Relaxed structures from a DFT study of the asymmetric 46.4° grain boundary (12 -11 5)/(16 -3 -5) (Σ29) in fluorite CoSi2

They can include metastable forms and reference structures, such as a clean host or a free molecule. Learned potentials proposed many of the starting structures, and made any amorphous part.

A form of the boundary (196 Co and 392 Si atoms), relaxed in r2SCAN:
588
Lattice="15.4973 0 -0.01 3.6464 15.5241 -0.0026 -6.2961 -4.7975 30.9749" pbc="T T T"
Si 2.508 4.844 0.095
Co 11.154 8.738 0.063
Si 4.338 12.639 0.061
Co 14.355 10.741 0.162
Si 7.509 14.627 0.193
Si 5.705 6.862 0.261
Co 17.55 12.75 0.333
Si 7.05 1.088 0.395
Si 8.874 8.855 0.363
Si 12.078 10.8 0.455
Si 10.279 3.023 0.571
Co 5.241 14.696 0.568
Co 4.775 1.153 0.699
Si 13.453 5.003 0.672
Si 15.272 12.799 0.677
Co 7.992 3.122 0.876
Si 16.63 7.013 0.868
Si 18.46 14.799 0.852
Co 11.181 5.082 1.028
Si 4.351 9.016 1.028
Si 2.505 1.228 1.073
Co 14.347 7.075 1.121
Si 7.514 10.995 1.139
Si 5.708 3.203 1.2
Si 8.898 5.191 1.328
Co 2.061 9.091 1.26
Si 10.681 12.968 1.268
Si 12.069 7.157 1.469
Si 15.262 9.144 1.531
Co 5.253 11.086 1.523
Si 13.925 14.928 1.47
Si 13.467 1.392 1.622
Co 8.408 13.059 1.604
Si 2.96 11.166 1.732
Co 11.623 15.013 1.74
Si 1.15 3.35 1.822
Co 11.201 1.449 2
Si 4.335 5.358 1.975
Si 6.142 13.157 2.019
Co 14.369 3.451 2.119
Si 7.526 7.328 2.094
Si 9.341 15.108 2.108
Si 8.915 1.531 2.241
Si 10.677 9.266 2.24
Co 2.045 5.415 2.259
Si 13.892 11.309 2.327
Si 12.089 3.526 2.469
Co 5.261 7.429 2.462
Si 17.099 13.328 2.511
Si 15.253 5.525 2.572
Si 2.961 7.492 2.644
Co 8.39 9.402 2.565
Co 11.595 11.346 2.613
Si 1.169 -0.257 2.777
Si 4.344 1.72 2.892
Si 6.128 9.513 2.941
Co 14.839 13.349 2.904
Si 9.327 11.465 2.974
Si 12.542 13.387 3.042
Co 14.378 -0.16 3.062
Si 7.538 3.678 3.052
Si 10.72 5.61 3.221
Co 2.077 1.803 3.3
Si 13.882 7.65 3.28
Si 12.103 -0.119 3.424
Co 5.256 3.777 3.389
Si 17.045 9.694 3.375
Co 8.426 5.747 3.514
Si 15.289 1.896 3.556
Si 2.969 3.875 3.705
Co 11.617 7.663 3.7
Co 14.782 9.717 3.691
Si 4.821 11.675 3.699
Si 7.969 13.643 3.785
Si 7.537 0.058 3.908
Si 6.147 5.841 3.868
Co 2.499 11.766 3.907
Si 9.33 7.814 3.952
Si 12.492 9.764 3.985
Si 10.802 1.981 4.208
Co 5.252 0.164 4.314
Si 13.918 4.049 4.291
Si 15.731 11.743 4.272
Co 5.719 13.732 4.291
Co 8.494 2.088 4.423
Si 1.564 6.025 4.372
Si 3.436 13.809 4.474
Si 4.801 7.998 4.601
Co 11.651 4.062 4.712
Si 7.929 9.98 4.713
Si 2.99 0.277 4.767
Si 6.202 2.193 4.782
Co 14.785 6.156 4.782
Co 2.447 8.115 4.767
Si 11.181 11.925 4.766
Si 9.366 4.171 4.921
Si 3.381 10.104 5.084
Si 14.467 13.787 5.137
Si 13.955 0.399 5.244
Si 12.523 6.135 5.195
Si 15.683 8.235 5.172
Co 8.873 12.059 5.164
Co 12.188 13.953 5.181
Co 5.649 10.082 5.287
Si 1.676 2.415 5.483
Si 4.81 4.269 5.527
Si 9.854 14.084 5.601
Co 11.707 0.328 5.726
Co 14.844 2.505 5.738
Si 7.964 6.296 5.651
Si 6.637 12.149 5.664
Si 9.437 0.495 5.756
Si 14.211 10.239 5.758
Co 2.524 4.587 5.871
Si 11.194 8.2 5.863
Si 12.569 2.475 6.13
Si 0.241 4.6 6.133
Co 5.674 6.384 6.106
Si 3.453 6.587 6.081
Co 8.88 8.404 6.142
Si 2.146 12.218 6.109
Co 12.028 10.291 6.168
Si 6.652 8.386 6.399
Si 9.773 10.44 6.35
Si 4.886 0.645 6.512
Si 5.395 14.266 6.527
Si 8.083 2.602 6.569
Co 15.316 11.999 6.643
Si 12.947 12.355 6.693
Co 2.998 14.33 6.741
Si 11.273 4.603 6.92
Si 14.371 6.82 6.904
Si 1.988 8.606 6.917
Co 5.842 2.734 6.991
Si 16.21 14.178 6.996
Co 2.573 0.835 7.105
Si 0.174 0.886 7.094
Co 8.908 4.726 7.116
Si 8.087 -0.973 7.189
Co 3.402 10.478 7.224
Si 6.663 4.78 7.287
Si 9.725 6.758 7.333
Si 8.586 12.605 7.309
Co 15.281 9.181 7.439
Si 5.628 10.588 7.543
Co 12.083 6.698 7.628
Si 4.089 12.58 7.739
Si 14.399 3.437 7.816
Co 4.367 4.705 7.83
Si 12.901 8.85 7.834
Co 5.907 -0.994 7.885
Si 11.366 0.943 7.942
Co 9.043 0.997 7.948
Si 2.047 4.246 7.971
Si 1.356 10.839 7.986
Si 3.925 2.452 8.051
Co 2.535 6.593 8.085
Co 6.515 12.637 8.131
Si 11.205 10.739 8.2
Si 6.755 1.214 8.341
Si 9.95 3.036 8.301
Si 3.633 -0.752 8.401
Co 12.234 3.025 8.435
Co 0.066 5.47 8.357
Si 8.985 9.303 8.368
Si 14.495 11.05 8.583
Si 1.478 2.05 8.658
Si 3.696 8.79 8.673
Co 11.739 12.84 8.687
Si -1.205 -0.305 8.809
Si 6.174 8.161 8.769
Co 7.663 3.393 8.868
Si 0.596 7.663 8.924
Si 4.419 6.561 9.31
Co 7.011 10.194 9.345
Si 15.656 14.066 9.335
Co -0.654 1.882 9.438
Si 8.209 5.714 9.426
Si 13.796 6.503 9.411
Si 10.581 7.241 9.384
Si 8.348 -0.574 9.455
Si 11.805 5.031 9.615
Co 3.161 1.093 9.792
Co 14.235 8.821 9.843
Si 9.901 13.52 9.82
Si 5.815 4.48 9.9
Co 10.802 9.363 9.874
Si 3.802 13.041 9.944
Co 12.539 0.77 9.993
Si 1.731 5.608 9.962
Si 13.477 12.831 10.089
Si -0.269 4.147 10.236
Si 1.589 11.865 10.191
Si 7.533 12.243 10.16
Co 6.404 0.192 10.282
Co 2.54 7.671 10.349
Co 10.306 -0.444 10.443
Si 9.303 3.704 10.496
Co 6.337 6.668 10.494
Si 13.086 2.972 10.604
Si 3.459 3.253 10.563
Si 5.299 10.993 10.643
Si 11.238 11.53 10.559
Co -1.684 -1.445 10.731
Si 7.027 2.38 10.842
Si 8.88 10.157 10.852
Si 14.784 10.724 10.937
Si 1.171 1.977 11.019
Co 9.972 5.791 10.951
Si 3.045 9.779 11.057
Co 5.695 13.197 11.081
Si 10.659 1.587 11.268
Co 13.423 5.135 11.265
Si 6.681 8.871 11.271
Si 12.552 9.451 11.325
Si 4.761 1.207 11.429
Si 0.673 8.544 11.406
Si -1.072 0.725 11.455
Co 9.306 12.316 11.515
Co 1.634 4.165 11.582
Si 2.538 -0.143 11.715
Si 8.341 0.322 11.718
Si 10.342 8.027 11.722
Si 4.427 7.581 11.76
Co 5.255 3.392 11.876
Si 13.914 7.328 11.859
Si 12.08 -0.559 11.991
Si 8.077 6.721 12.037
Co 13.037 11.637 11.961
Co 1.2 10.703 12.065
Si 0.234 -1.38 12.216
Si 6.119 -1.015 12.22
Co 8.876 2.454 12.268
Si 2.102 6.393 12.291
Co 12.553 1.667 12.444
Co 4.858 9.755 12.438
Si 9.817 -1.713 12.466
Si 5.785 5.534 12.502
Si 11.678 5.949 12.503
Si 7.495 13.273 12.585
Si -0.226 5.097 12.697
Co 8.477 8.888 12.699
Si 1.612 12.873 12.739
Co 0.697 0.769 12.833
Si 9.4 4.645 12.919
Si 3.445 4.237 13.04
Si 5.3 11.967 13.034
Si 11.142 12.424 12.98
Co 12.155 8.115 13.109
Co 4.308 -0.074 13.232
Si 13.011 3.832 13.169
Si 7.062 3.392 13.336
Co 0.239 7.28 13.27
Si 14.884 11.582 13.324
Si 8.916 11.07 13.396
Si 1.153 2.954 13.507
Si 3.017 10.68 13.521
Co 7.976 -0.924 13.553
Co 3.941 6.388 13.636
Si 10.737 2.522 13.683
Co 11.645 -1.756 13.847
Si 4.8 2.123 13.811
Si 6.675 9.807 13.835
Si 12.58 10.287 13.766
Si -1.133 1.681 13.926
Co 7.568 5.542 13.958
Si 0.724 9.43 13.971
Co 3.464 12.879 14.074
Si 8.45 1.242 14.19
Si 10.292 8.982 14.168
Si 2.499 0.836 14.262
Co 11.209 4.668 14.342
Si 4.381 8.541 14.317
Si 12.097 0.432 14.412
Co 7.099 12.001 14.447
Si 13.965 8.136 14.499
Si 6.15 -0.022 14.633
Co -0.676 3.846 14.565
Si 8.027 7.687 14.619
Si 0.251 -0.471 14.731
Si 2.08 7.286 14.719
Co 10.735 11.148 14.818
Co 2.98 2.993 14.904
Si 9.811 -0.896 14.97
Si 11.679 6.842 14.968
Si 3.906 -1.355 15.086
Si 5.744 6.413 15.074
Co 14.425 10.295 15.146
Si -2.004 -1.771 15.208
Co 6.617 2.154 15.214
Si -0.202 6.017 15.195
Si 7.552 -2.189 15.433
Si 9.371 5.567 15.413
Co 2.534 9.439 15.386
Si 3.477 5.16 15.55
Si 5.295 12.916 15.529
Co 10.314 1.287 15.576
Co 6.231 8.572 15.748
Co -1.578 0.432 15.816
Si 13.05 4.71 15.768
Si 14.851 12.497 15.754
Si 7.103 4.314 15.888
Si 8.942 12.082 15.876
Si 1.168 3.885 15.994
Si 3.037 11.622 15.993
Co 2.113 -0.422 16.144
Co 9.867 7.733 16.059
Si 10.767 3.441 16.244
Si 12.596 11.198 16.231
Si 4.821 3.039 16.344
Si 6.697 10.749 16.33
Co 13.523 6.88 16.397
Co 5.749 -1.274 16.515
Si -1.117 2.59 16.463
Si 8.467 2.185 16.645
Co 1.639 6.058 16.62
Si 0.751 10.294 16.551
Si 10.349 9.89 16.7
Si 2.556 1.744 16.794
Si 4.397 9.485 16.772
Co 9.383 -2.152 16.888
Si 12.123 1.297 16.992
Co 5.28 5.185 17.004
Si 13.98 9.045 17.037
Si 6.173 0.92 17.128
Co 1.203 12.482 17.115
Si 0.268 0.439 17.196
Si 8.048 8.604 17.151
Co 8.906 4.338 17.326
Si 2.111 8.205 17.279
Si 9.831 0.046 17.442
Co 4.871 11.651 17.409
Si 11.694 7.772 17.456
Si -2.036 -0.856 17.639
Si 3.932 -0.343 17.566
Si 5.785 7.334 17.626
Co 12.608 3.447 17.692
Co 8.54 10.8 17.731
Si -0.164 6.895 17.793
Si 7.547 -1.24 17.929
Co 0.693 2.611 17.853
Si 9.402 6.49 17.923
Si 1.705 -1.697 17.983
Si 3.448 6.081 18.044
Co 12.15 9.958 18.13
Si 11.235 -2.146 18.224
Co 4.371 1.839 18.263
Si 13.074 5.63 18.265
Si 5.353 -2.547 18.377
Co 7.99 0.972 18.524
Si 1.17 4.777 18.46
Si 7.063 5.192 18.46
Co 0.295 9.059 18.518
Si 3.031 12.44 18.496
Si 10.745 4.334 18.672
Co 3.971 8.273 18.694
Si 6.728 11.741 18.742
Si 12.614 12.107 18.746
Co 11.648 0.024 18.898
Si 4.77 4.005 18.925
Co -0.19 -0.911 19.001
Si 0.768 11.285 18.971
Si -1.067 3.399 19.104
Co 7.593 7.335 19.086
Si 2.506 2.7 19.24
Si 8.42 3.145 19.202
Si 4.507 10.405 19.245
Si 10.309 10.869 19.247
Co 3.542 -1.59 19.447
Co 11.214 6.562 19.38
Si 8.087 9.52 19.533
Si 13.919 10.002 19.507
Si 0.295 1.276 19.637
Si 12.174 2.183 19.556
Si 6.166 1.856 19.691
Co -0.576 5.591 19.698
Si 2.189 9.14 19.695
Co 7.153 -2.47 19.881
Si 9.802 0.947 19.905
Si 11.677 8.749 19.944
Si -1.936 0.003 20.025
Co 2.876 4.936 20.011
Si 3.968 0.57 20.11
Si 5.821 8.346 20.12
Co 14.532 12.172 20.231
Si 7.548 -0.267 20.32
Si 1.609 -0.803 20.403
Si 9.389 7.474 20.4
Si -0.238 7.755 20.358
Co 6.51 4.058 20.468
Si 3.544 7.023 20.466
Co 2.541 11.171 20.52
Co 10.308 3.055 20.613
Si 13.116 6.579 20.726
Co 6.443 10.534 20.68
Si 5.314 -1.517 20.802
Si 11.259 -1.138 20.771
Si -0.629 -2.104 20.873
Si 9.046 -2.315 21.018
Si 11.117 5.119 21.001
Co 0.309 9.957 20.969
Si 2.946 -2.793 21.143
Co 2.045 1.363 21.088
Co -1.387 1.905 21.119
Si 7.033 6.247 21.063
Co 9.686 9.634 21.17
Si 1.043 5.696 21.347
Si 4.639 5.013 21.537
Co 13.501 8.845 21.524
Si 4.5 11.3 21.507
Si -2.809 -3.339 21.628
Co 5.837 0.533 21.618
Si 2.266 3.485 21.578
Si -0.948 4.223 21.551
Si 8.429 4.166 21.653
Si 12.252 3.063 22.038
Co 5.184 7.334 22.094
Si 6.674 2.565 22.193
Si 14.053 11.032 22.153
Co 1.109 -2.114 22.275
Si 9.152 1.937 22.29
Si 11.37 8.677 22.304
Si -1.647 -0.324 22.379
Co 0.614 7.701 22.528
Si 3.862 1.424 22.595
Co 12.781 5.257 22.606
Si 6.092 9.513 22.621
Si 9.214 11.479 22.562
Si 2.898 7.691 22.661
Co 6.332 -1.91 22.832
Si 1.642 -0.012 22.763
Co 10.313 4.133 22.877
Si 8.922 8.274 22.911
Si 11.492 -0.113 22.977
Si 10.801 6.481 22.992
Co 3.804 9.729 23.014
Si 1.482 9.783 23.02
Si -0.054 1.877 23.128
Co 8.48 6.022 23.132
Si -1.551 7.29 23.146
Co 6.94 11.721 23.077
Si 8.758 -1.853 23.223
Co 0.765 4.029 23.334
Si 7.22 0.138 23.42
Co -2.433 1.545 23.524
Si 3.123 3.969 23.629
Si 4.261 -1.878 23.654
Co 9.445 0.248 23.739
Si 6.184 5.946 23.676
Co 3.939 6.001 23.846
Si 4.761 11.7 23.773
Si 12.674 9.841 23.868
Co 10.275 9.891 23.857
Si -3.362 -3.451 23.966
Si 10.859 2.121 24.045
Si 1.574 6.124 24.042
Co 7.006 7.992 23.971
Si -1.523 3.907 24.058
Co 9.85 -3.603 24.221
Si -0.099 -1.629 24.269
Co -2.469 -1.272 24.32
Si 7.452 -3.54 24.435
Si 4.765 8.125 24.393
Si 7.962 10.082 24.45
Si 3.075 0.287 24.612
Si 6.195 2.34 24.563
Co 0.819 0.436 24.794
Co 3.967 2.323 24.82
Si 12.606 6.127 24.829
Si 0.279 8.251 24.832
Si 10.702 -1.491 24.854
Si 9.395 4.139 24.881
Co 7.174 4.343 24.856
Si 1.653 2.527 25.099
Co 10.323 6.14 25.091
Si -1.364 0.487 25.205
Co -1.996 8.222 25.224
Si 3.411 10.231 25.207
Co 1.141 10.399 25.236
Si 6.21 -1.423 25.299
Si 4.883 4.43 25.311
Si 2.993 -3.357 25.361
Si 8.037 6.458 25.436
Si 11.171 8.312 25.479
Co 7.198 0.645 25.676
Si -1.107 10.327 25.719
Co 0.659 -3.227 25.781
Si -1.619 -3.061 25.826
Co 3.975 -1.332 25.799
Si -2.835 2.491 25.79
Si 0.325 4.591 25.767
Si 9.467 0.622 25.879
Si 3.481 6.555 26.041
Si 1.667 -1.199 26.196
Si 4.919 0.747 26.249
Co 10.401 2.612 26.195
Co -1.938 4.57 26.18
Si 6.645 8.533 26.181
Si 9.858 10.45 26.195
Co 1.197 6.664 26.25
Si 8.047 2.728 26.361
Si 9.412 -3.082 26.488
Co 4.354 8.638 26.539
Si 11.283 4.701 26.591
Co 7.595 10.562 26.648
Co 7.128 -3.006 26.672
Si -2.883 -1.017 26.691
Si -1.07 6.678 26.671
Si 2.045 8.745 26.755
Si 0.356 0.962 26.977
Si 3.517 2.913 27.01
Co 10.349 -1.039 27.056
Si 6.701 4.886 27.094
Si 5.31 10.669 27.054
Si 4.878 -2.916 27.177
Si 8.027 -0.949 27.263
Co -1.935 1.009 27.271
Co 1.231 3.064 27.263
Si 9.878 6.851 27.257
Co 4.422 4.979 27.449
Si -2.441 8.831 27.407
Si 0.744 10.846 27.538
Si -4.198 1.033 27.588
Co 7.591 6.949 27.573
Si -1.034 3.077 27.682
Si 2.128 5.116 27.741
Co 10.77 8.924 27.662
Si 0.306 -2.661 27.921
Si 5.309 7.048 27.911
Co -1.531 10.887 27.9
Si 3.521 -0.739 27.988
Si 6.72 1.214 28.021
Co -1.991 -2.623 28.058
Si 8.504 9.006 28.071
Si 11.678 10.984 28.185
Co 1.253 -0.62 28.349
Si 9.886 3.235 28.318
Co 4.458 1.324 28.397
Si -2.406 5.201 28.39
Si -4.251 -2.601 28.452
Co 7.586 3.297 28.501
Si 0.759 7.2 28.493
Si -1.045 -0.582 28.635
Si 2.17 1.461 28.722
Co 10.803 5.312 28.704
Si 3.933 9.196 28.722
Co -1.521 7.276 28.843
Si 3.506 -4.381 28.855
Si 6.706 -2.43 28.943
Si 5.322 3.399 28.868
Si 8.513 5.368 28.988
Co 1.646 9.277 28.962
Si 11.697 7.376 29.141
Co 1.224 -4.287 29.222
Si 9.888 -0.44 29.231
Si -0.619 9.334 29.341
Co 4.439 -2.333 29.358
Co 7.594 -0.359 29.439
Si -2.414 1.583 29.431
Si -1.078 -4.202 29.493
Si 0.779 3.57 29.493
Si 3.95 5.536 29.634
Si 2.166 -2.242 29.694
Co 10.786 1.636 29.702
Si 5.333 -0.269 29.824
Co -1.5 3.652 29.841
Si 7.14 7.524 29.763
Si 8.496 1.71 29.934
Co 1.667 5.644 29.934
Si 10.342 9.499 29.89
Si -5.612 -4.072 30.11
Si -3.782 3.714 30.094
Co 4.855 7.604 30.086
Si -2.424 -2.072 30.285
Si -0.606 5.724 30.29
Co 8.072 9.574 30.263
Co 7.606 -3.969 30.395
Si 2.569 7.704 30.392
Si 0.77 -0.074 30.507
Co -4.702 -2.023 30.63
Si 3.973 1.871 30.599
Si 5.797 9.638 30.567
Si 7.142 3.864 30.701
Si 5.339 -3.901 30.769
Co -1.508 -0.014 30.801
Si 8.509 -1.913 30.901
Co 1.694 1.989 30.9
Si 10.34 5.883 30.868
